Relaxed surfaces of Ag3ScP2O8 (C2/m)

Miller indices refer to the conventional cell with roughly a = 8.9 Å, b = 5.5 Å, c = 7.5 Å, beta = 96.7°. A slab's termination, or an adsorbate's site, needn't be the most stable one. Unless it was free, the lattice is the bulk crystal's, which may come from another functional.

A (111) slab (12 Ag, 32 O, 8 P and 4 Sc atoms), relaxed in RPBE with the first 22 atoms held:
56
Lattice="9.5706 0 0 -2.4877 10.2901 0 0 0 22.7827" pbc="T T F"
P 0.303 3.164 9.882
O 1.224 4.393 9.945
P -0.941 8.31 9.882
O -0.02 9.538 9.945
O 5.858 4.006 10.041
O 4.614 9.151 10.041
Ag 8.723 0.437 10.489
Ag 7.479 5.582 10.489
O -0.398 2.891 11.262
O -1.641 8.036 11.262
Ag 6.277 2.267 11.391
Ag 5.033 7.412 11.391
O 3.381 1.643 11.521
O 2.137 6.788 11.521
Ag 3.831 4.097 12.293
Ag 2.587 9.243 12.293
O 6.696 0.528 12.742
O 5.452 5.673 12.742
O 1.759 0.141 12.838
O 0.516 5.286 12.838
P 2.68 1.37 12.901
P 1.437 6.515 12.901
O 5.448 4.671 7.601
Ag 6.151 9.599 7.657
O 4.008 10.079 7.695
Ag 6.551 6.494 7.951
Ag 7.356 1.869 8.238
O 3.982 2.873 8.725
O 2.698 8.081 8.724
O -1.983 8.37 8.706
O -0.795 3.393 8.807
P 4.748 4.228 8.92
P 3.423 9.414 9.025
O 3.769 5.35 9.411
O 4.973 0.198 9.646
Sc 3.138 1.209 9.599
O 1.13 1.856 9.557
Sc 1.926 6.301 9.601
O -0.095 7.012 9.585
O 6.336 9.482 13.137
O 1.834 2.667 13.197
Sc -0.186 3.378 13.182
O 0.609 7.824 13.226
Sc -1.398 8.47 13.184
O 7.541 4.329 13.372
P 7.887 0.265 13.758
P 6.562 5.452 13.863
O 2.535 6.286 13.976
O 3.722 1.31 14.077
O 8.612 1.598 14.059
O 7.328 6.806 14.058
Ag 3.954 7.81 14.545
Ag 4.759 3.186 14.832
Ag 5.159 0.08 15.126
O 4.814 9.891 15.088
O 5.862 5.009 15.182

A (111) slab with H added as an adsorbate (12 Ag, 1 H, 32 O, 8 P and 4 Sc atoms), relaxed in RPBE with the first 31 atoms held:
57
Lattice="9.5706 0 0 -2.4877 10.2901 0 0 0 22.7827" pbc="T T F"
O 5.448 4.671 6.351
Ag 6.151 9.599 6.407
O 4.008 10.079 6.445
Ag 6.551 6.494 6.701
Ag 7.356 1.869 6.988
O 3.982 2.873 7.475
O 2.698 8.081 7.474
O -1.983 8.37 7.456
O -0.795 3.393 7.557
P 4.748 4.228 7.67
P 3.423 9.414 7.775
O 3.769 5.35 8.161
Sc 3.138 1.209 8.349
O 1.13 1.856 8.307
O -0.095 7.012 8.335
O 4.973 0.198 8.396
Sc 1.926 6.301 8.351
P 0.303 3.164 8.632
P -0.941 8.31 8.632
O 1.224 4.393 8.695
O -0.02 9.538 8.695
O 5.858 4.006 8.791
O 4.614 9.151 8.791
Ag 8.723 0.437 9.239
Ag 7.479 5.582 9.239
O -0.398 2.891 10.012
O -1.641 8.036 10.012
Ag 6.277 2.267 10.141
Ag 5.033 7.412 10.141
O 3.381 1.643 10.271
O 2.137 6.788 10.271
Ag 4.087 4.425 10.596
Ag 2.713 9.48 10.979
O 7.196 0.628 11.412
O 5.919 5.856 11.548
P 1.578 6.541 11.739
P 2.839 1.584 11.764
O 0.712 5.275 11.775
O 1.695 2.599 11.939
Sc -1.117 8.646 11.934
Sc -0.157 3.423 11.955
O 2.448 0.13 12.078
O 0.793 7.822 12.111
O 6.776 9.72 12.224
P 8.167 0.444 12.645
O 7.729 4.462 12.674
P 6.893 5.746 12.741
O 2.784 6.365 12.749
O 3.964 2.08 12.762
O 7.718 7.024 12.984
O 8.757 1.811 13.059
Ag 3.507 4.275 13.303
Ag 3.916 8.181 13.287
Ag 5.334 0.65 13.636
O 4.899 10.106 13.879
O 5.889 5.59 14.05
H 6.413 5.444 14.856

A (112) slab (9 Ag, 24 O, 6 P and 3 Sc atoms), relaxed in RPBE with the first 14 atoms held:
42
Lattice="5.2933 0 0 -0.0667 12.6035 0 0 0 23.2828" pbc="T T F"
O 2.047 10.561 10.359
O 3.762 7.284 10.838
O 0.03 2.091 11.129
P 3.876 1.527 11.367
Ag 0.897 12.269 11.394
O 4.841 5.039 11.486
Sc 1.223 3.835 11.641
Ag 3.836 10.137 11.641
O 2.898 2.631 11.797
P 3.863 6.144 11.916
Ag 1.482 8.005 11.889
O 2.416 5.58 12.154
O 3.977 0.387 12.444
O 0.332 9.713 12.924
Ag 4.328 4.255 7.053
O 1.436 4.026 7.203
O 2.925 5.954 8.039
O 1.003 10.822 8.041
O 0.375 6.142 8.207
P 1.59 5.173 8.307
Ag 2.404 2.29 8.522
O 2.85 9.037 8.472
Sc 4.21 7.537 8.876
Ag 4.687 12.011 8.931
P 1.6 9.8 9.042
O 0.5 8.738 9.441
O 1.657 4.423 9.664
O 3.381 0.864 9.994
O 4.357 6.807 13.289
O 0.788 3.247 13.619
O 1.878 11.537 13.842
P 0.778 10.474 14.24
Sc 3.528 0.134 14.407
Ag 2.985 8.263 14.351
Ag 0.042 5.381 14.761
O 4.822 11.238 14.811
P 0.855 2.497 14.975
O 2.07 1.529 15.076
O 4.814 1.717 15.244
O 1.376 9.452 15.242
O 1.009 3.645 16.08
Ag 3.411 3.416 16.23

A (112) slab (9 Ag, 24 O, 6 P and 3 Sc atoms), relaxed in RPBE with the first 26 atoms held:
42
Lattice="5.2933 0 0 -0.0667 12.6035 0 0 0 23.2828" pbc="T T F"
Ag 4.328 4.255 5.803
O 1.436 4.026 5.953
O 2.925 5.954 6.789
O 1.003 10.822 6.791
O 0.375 6.142 6.957
P 1.59 5.173 7.057
O 2.85 9.037 7.222
Ag 2.404 2.29 7.272
Sc 4.21 7.537 7.626
Ag 4.687 12.011 7.681
P 1.6 9.8 7.792
O 0.5 8.738 8.191
O 1.657 4.423 8.414
O 3.381 0.864 8.744
O 2.047 10.561 9.109
O 3.762 7.284 9.588
O 0.03 2.091 9.879
P 3.876 1.527 10.117
Ag 0.897 12.269 10.144
O 4.841 5.039 10.236
Sc 1.223 3.835 10.391
Ag 3.836 10.137 10.391
O 2.898 2.631 10.547
Ag 1.482 8.005 10.639
P 3.863 6.144 10.666
O 2.416 5.58 10.904
O 3.959 0.405 11.214
O 0.306 9.835 11.634
O 4.357 6.82 12.034
O 0.79 3.259 12.368
O 1.864 11.577 12.655
P 0.747 10.517 12.996
Ag 2.967 8.282 13.086
Sc 3.517 0.171 13.179
Ag 0.036 5.412 13.517
O 4.798 11.265 13.598
P 0.85 2.532 13.736
O 2.072 1.577 13.865
O 1.32 9.434 13.949
O 4.812 1.747 14.006
O 0.988 3.697 14.826
Ag 3.407 3.463 14.98

A (112) slab with H added as an adsorbate (9 Ag, 1 H, 24 O, 6 P and 3 Sc atoms, net moment 0.9 μB), relaxed in RPBE with the first 26 atoms held:
43
Lattice="5.2933 0 0 -0.0667 12.6035 0 0 0 23.2828" pbc="T T F"
Ag 4.328 4.255 5.803
O 1.436 4.026 5.953
O 2.925 5.954 6.789
O 1.003 10.822 6.791
O 0.375 6.142 6.957
P 1.59 5.173 7.057
O 2.85 9.037 7.222
Ag 2.404 2.29 7.272
Sc 4.21 7.537 7.626
Ag 4.687 12.011 7.681
P 1.6 9.8 7.792
O 0.5 8.738 8.191
O 1.657 4.423 8.414
O 3.381 0.864 8.744
O 2.047 10.561 9.109
O 3.762 7.284 9.588
O 0.03 2.091 9.879
P 3.876 1.527 10.117
Ag 0.897 12.269 10.144
O 4.841 5.039 10.236
Sc 1.223 3.835 10.391
Ag 3.836 10.137 10.391
O 2.898 2.631 10.547
Ag 1.482 8.005 10.639
P 3.863 6.144 10.666
O 2.416 5.58 10.904
O 3.906 0.383 11.197
O 0.299 9.854 11.752
O 4.382 6.864 11.98
O 0.809 3.409 12.414
O 1.745 11.633 12.9
P 0.573 10.648 13.058
Sc 3.472 0.386 13.214
Ag 2.671 7.234 13.619
P 0.835 2.586 13.733
Ag 5.065 5.446 13.692
O 4.599 11.28 13.66
O 4.933 1.604 13.808
O 2.159 1.788 13.891
O 1.068 9.449 14.096
O 0.695 3.639 14.921
H 1.326 9.838 14.949
Ag 2.59 4.874 15.031

A (112) slab (9 Ag, 24 O, 6 P and 3 Sc atoms), relaxed in RPBE with the first 26 atoms held:
42
Lattice="5.2933 0 0 -0.0667 12.6035 0 0 0 23.2828" pbc="T T F"
Ag 4.328 4.255 5.803
O 1.436 4.026 5.953
O 2.925 5.954 6.789
O 1.003 10.822 6.791
O 0.375 6.142 6.957
P 1.59 5.173 7.057
O 2.85 9.037 7.222
Ag 2.404 2.29 7.272
Sc 4.21 7.537 7.626
Ag 4.687 12.011 7.681
P 1.6 9.8 7.792
O 0.5 8.738 8.191
O 1.657 4.423 8.414
O 3.381 0.864 8.744
O 2.047 10.561 9.109
O 3.762 7.284 9.588
O 0.03 2.091 9.879
P 3.876 1.527 10.117
Ag 0.897 12.269 10.144
O 4.841 5.039 10.236
Sc 1.223 3.835 10.391
Ag 3.836 10.137 10.391
O 2.898 2.631 10.547
Ag 1.482 8.005 10.639
P 3.863 6.144 10.666
O 2.416 5.58 10.904
O 3.924 0.386 11.197
O 0.363 9.904 11.588
O 4.358 6.839 12.023
O 0.875 3.302 12.413
O 1.752 11.697 12.775
P 0.709 10.536 13.003
Ag 2.979 8.322 13.07
Sc 3.532 0.161 13.181
Ag 5.151 5.384 13.531
O 4.677 11.151 13.582
O 4.999 1.475 13.802
P 0.846 2.528 13.753
O 1.308 9.443 13.924
O 2.218 1.819 14.059
O 0.578 3.63 14.887
Ag 3.57 3.332 15.153

A (111) slab (30 Ag, 80 O, 20 P and 10 Sc atoms), relaxed in r2SCAN+rVV10 with the first 54 atoms held:
140
Lattice="9.1002 0 0 -2.4897 10.0402 0 0 0 33.8899" pbc="T T F"
O 6.73 3.896 13.199
O 5.485 8.916 13.199
P 7.223 0.169 13.603
P 5.978 5.189 13.603
O 3.422 1.008 13.773
O 8.173 1.345 13.755
O 2.177 6.028 13.773
O 6.928 6.365 13.755
Ag 5.03 2.465 14.334
Ag 3.785 7.485 14.334
O 5.235 4.88 14.927
O 3.99 9.9 14.927
Ag 2.529 4.327 15.046
Ag 1.284 9.347 15.046
O -0.178 3.774 15.165
O -1.423 8.794 15.165
Ag 1.272 1.169 15.758
Ag 0.028 6.189 15.758
O 7.229 2.288 16.337
O 2.88 2.625 16.319
O 5.984 7.308 16.337
O 1.635 7.645 16.319
P 8.179 3.465 16.489
P 6.934 8.485 16.489
Sc 6.681 0.388 16.945
O 7.428 4.758 16.893
Sc 5.436 5.408 16.945
O 6.183 9.778 16.893
O 4.689 1.039 16.997
O 3.444 6.059 16.997
P 3.937 2.332 17.401
P 2.692 7.352 17.401
O 0.136 3.172 17.571
O 4.887 3.508 17.553
O -1.109 8.192 17.571
O 3.642 8.528 17.553
Ag 1.744 4.628 18.132
Ag 0.499 9.648 18.132
O 3.194 2.023 18.724
O 1.95 7.043 18.724
Ag 0.488 1.47 18.844
Ag -0.757 6.49 18.844
O 6.881 0.917 18.963
O 5.636 5.937 18.963
Ag 7.087 3.332 19.556
Ag 5.842 8.352 19.556
O 3.943 4.452 20.135
O -0.406 4.788 20.117
O 2.699 9.472 20.135
O -1.651 9.808 20.117
P 6.138 0.608 20.287
P 4.893 5.628 20.287
O 5.387 1.901 20.691
O 4.142 6.921 20.691
O 5.368 4.009 7.643
O 3.695 9.825 7.851
Ag 6.169 5.934 7.998
Ag 6.594 1.932 8.209
Ag 6.038 9.97 8.164
O 3.525 2.578 8.532
O 6.862 7.85 8.503
P 4.282 3.9 8.727
O 3.368 5.138 8.684
O 2.342 7.847 8.727
O 8.068 3.417 8.871
P 3.106 9.123 9.091
O 0.808 1.664 9.18
Sc 1.687 6.036 9.413
Sc 2.8 1.013 9.546
O -0.287 6.63 9.498
O -0.432 9.184 9.537
P -1.194 7.869 9.648
P 0.138 2.958 9.744
O 4.637 0.091 9.806
O 1.161 4.08 9.884
O 4.953 3.901 10.143
O 4.224 8.771 10.105
Ag 7.132 4.965 10.541
Ag 4.88 6.71 10.624
Ag 8.228 0.239 10.872
O -1.905 7.788 11.028
Ag 5.798 2.137 11.109
O -0.421 2.565 11.157
O 2.012 6.469 11.348
O 2.934 1.736 11.411
Ag 3.325 4.046 12.037
Ag 2.097 9.022 12.103
O 1.416 0.101 12.541
O 6.161 0.508 12.537
O 0.199 5.103 12.498
O 4.918 5.545 12.553
P 1.166 6.268 12.638
P 2.304 1.314 12.768
O 0.397 7.591 12.903
Sc -1.638 8.223 13.094
Sc -0.39 3.23 13.152
O 1.56 2.551 13.297
O 1.457 3.246 20.593
Sc 3.406 2.567 20.738
Sc 2.164 7.614 20.796
O 0.129 8.246 20.987
P 0.712 4.482 21.122
O 7.198 0.252 21.337
O 1.601 5.696 21.349
P -0.64 9.569 21.252
O 2.817 0.694 21.392
O 5.956 5.289 21.353
Ag -1.571 6.815 21.787
Ag -0.309 1.75 21.853
O 0.082 4.061 22.478
O -1.486 9.368 22.542
O 3.437 3.232 22.733
Ag 6.318 3.66 22.781
O 2.431 8.049 22.862
Ag 3.888 5.557 23.018
Ag 4.984 0.831 23.349
Ag 4.747 9.127 23.266
O 7.163 1.895 23.747
O 5.403 7.066 23.785
O 1.856 1.717 24.005
P 2.879 2.839 24.146
O 7.48 5.705 24.084
P 1.72 7.967 24.242
Sc 0.216 4.783 24.344
O 0.958 6.653 24.353
O 0.814 9.207 24.392
Sc -1.161 9.801 24.477
O 2.208 4.133 24.71
P 6.521 6.714 24.799
O 4.049 2.38 25.019
O 8.749 0.659 25.206
P 7.835 1.897 25.163
O -1.815 7.99 25.163
O -0.509 3.219 25.358
O 2.765 7.987 25.387
Ag 5.523 3.865 25.681
Ag 3.589 5.867 25.726
Ag 3.457 9.903 25.892
O 5.932 6.012 26.039
O 6.748 1.788 26.247

A (001) slab (18 Ag, 48 O, 12 P and 6 Sc atoms), relaxed in r2SCAN+rVV10 with the first 34 atoms held:
84
Lattice="5.1721 0 0 0.6091 9.2835 0 0 0 36.5813" pbc="T T F"
O 2.735 1.517 14.001
O 0.454 6.159 14.001
Ag 4.472 0.436 14.677
Ag 2.19 5.078 14.677
O 3.927 3.997 15.353
O 1.645 8.638 15.353
Ag 1.709 2.157 15.887
Ag 4.599 6.798 15.887
P 4.465 3.661 16.757
P 2.184 8.303 16.757
O 4.587 2.121 16.867
O 0.729 4.232 16.867
O 2.305 6.762 16.867
O 3.62 8.873 16.867
O 3.552 4.23 17.83
O 1.271 8.871 17.83
Sc 4.122 0.654 18.291
Sc 1.84 5.296 18.291
O 2.409 1.72 18.751
O 5.3 6.362 18.751
O 5.233 1.718 19.714
O 1.375 3.829 19.714
O 2.951 6.36 19.714
O 4.266 8.471 19.714
P 1.496 2.289 19.825
P 4.387 6.931 19.825
Ag 4.253 3.793 20.694
Ag 1.971 8.435 20.694
O 2.035 1.954 21.228
O 4.926 6.595 21.228
Ag 3.771 0.872 21.904
Ag 1.49 5.514 21.904
O 3.226 4.433 22.58
O 0.945 9.074 22.58
Ag 0.386 0.319 7.748
O 4.723 2.371 7.953
O 2.048 7.752 8.14
Ag 2.65 1.469 8.988
Ag 5.486 6.123 8.989
O 1.147 3.86 9.349
P 5.16 2.837 9.358
P 2.811 7.655 9.48
O 4.141 8.478 9.453
O 3.195 6.17 9.722
O 0.471 1.553 10.092
O 3.96 3.431 10.109
O 1.902 8.143 10.613
Sc 2.5 4.569 10.903
Sc 5.409 9.207 11.093
O 3.147 1.044 11.591
O 0.914 5.692 11.573
O 1.759 3.043 12.253
O 4.608 7.624 12.263
O 3.785 5.249 12.499
O 0.834 0.713 12.635
P 2.124 1.572 12.586
P 5.033 6.162 12.567
Ag 5.061 3.249 13.578
Ag 2.752 7.897 13.552
Ag 0.901 2.701 23.004
Ag 3.818 7.337 23.029
O 5.128 5.237 23.946
P 3.838 4.378 23.995
P 1.537 9.072 24.014
O 2.177 0.701 24.082
O 4.203 2.907 24.328
O 1.963 7.609 24.318
O 5.048 0.258 25.008
O 2.815 4.906 24.99
Sc 1.162 6.027 25.489
Sc 3.461 1.381 25.679
O 4.669 7.091 25.968
O 2.001 2.519 26.472
O 0.318 4.397 26.49
O 3.376 9.064 26.859
O 2.43 6.756 27.128
P 3.76 7.579 27.102
O 4.815 2.09 27.232
P 0.802 3.113 27.223
Ag 3.312 4.481 27.593
Ag 1.085 9.111 27.592
O 4.523 7.481 28.441
O 1.239 3.579 28.629
Ag 0.403 5.631 28.834

A (112) slab (18 Ag, 48 O, 12 P and 6 Sc atoms), relaxed in r2SCAN+rVV10 with the first 30 atoms held:
84
Lattice="5.1721 0 0 -0.0912 12.112 0 0 0 31.9121" pbc="T T F"
O 1.036 4.198 12.989
O 5.017 1.402 13.383
O 1.375 10.391 13.819
O 3.011 5.29 14.064
P 1.575 4.766 14.316
O 2.409 8.124 14.305
Ag 3.99 3.04 14.516
Ag 1.581 0.937 14.571
Sc 4.122 6.993 14.571
Ag 4.253 10.947 14.627
O 0.662 5.863 14.838
P 1.496 9.221 14.827
O 0.06 8.697 15.079
O 1.696 3.596 15.323
O 3.318 0.473 15.759
O 2.035 9.789 16.153
O 3.657 6.666 16.589
O 0.12 1.565 16.833
P 3.856 1.041 17.085
O 4.691 4.399 17.074
Sc 1.231 3.269 17.341
Ag 3.771 9.325 17.341
Ag 1.009 11.427 17.285
Ag 1.362 7.222 17.396
O 2.943 2.138 17.608
P 3.778 5.496 17.596
O 2.342 4.972 17.848
O 3.886 11.983 18.093
O 0.336 8.86 18.529
O 4.317 6.064 18.923
O 1.943 10.587 7.687
Ag 4.828 10.637 7.854
O 3.603 0.437 8.145
O 1.663 5.146 8.33
O 1.103 0.675 8.476
P 2.211 11.854 8.591
O 3.437 3.367 8.716
Ag 2.798 8.945 8.842
Sc 4.783 1.939 9.144
Ag 0.179 6.303 9.239
P 2.255 4.149 9.321
O 1.147 3.151 9.793
O 2.422 11.31 10.001
O 4.003 7.714 10.104
O 2.765 4.892 10.588
O 4.1 1.699 11.038
O 0.793 8.864 11.213
P 4.526 8.348 11.449
O 0.221 11.815 11.581
Ag 4.532 4.571 11.719
Ag 1.821 6.63 11.691
Sc 1.864 10.599 11.806
O 3.571 9.435 11.882
Ag 2.116 2.49 12.04
P 4.463 0.662 12.151
O 4.59 7.213 12.497
O 3.157 0.001 12.611
O 2.196 10.261 19.301
O 0.763 3.049 19.415
P 0.889 9.6 19.761
Ag 3.237 7.772 19.872
O 1.782 0.828 20.03
Sc 3.398 11.776 20.106
Ag 3.531 3.632 20.221
Ag 0.82 5.691 20.193
O 5.041 10.559 20.331
P 0.826 1.914 20.463
O 4.56 1.398 20.7
O 1.253 8.563 20.874
O 2.588 5.371 21.324
O 1.35 2.548 21.808
O 2.839 11.064 21.911
O 4.206 7.111 22.119
P 3.097 6.113 22.591
Ag 0.002 3.959 22.673
Sc 0.57 8.323 22.768
Ag 2.555 1.317 23.07
O 1.916 6.895 23.196
P 3.05 10.52 23.321
O 4.25 9.587 23.436
O 3.689 5.116 23.582
O 1.749 9.825 23.767
Ag 0.434 11.737 24.058
O 3.318 11.787 24.225
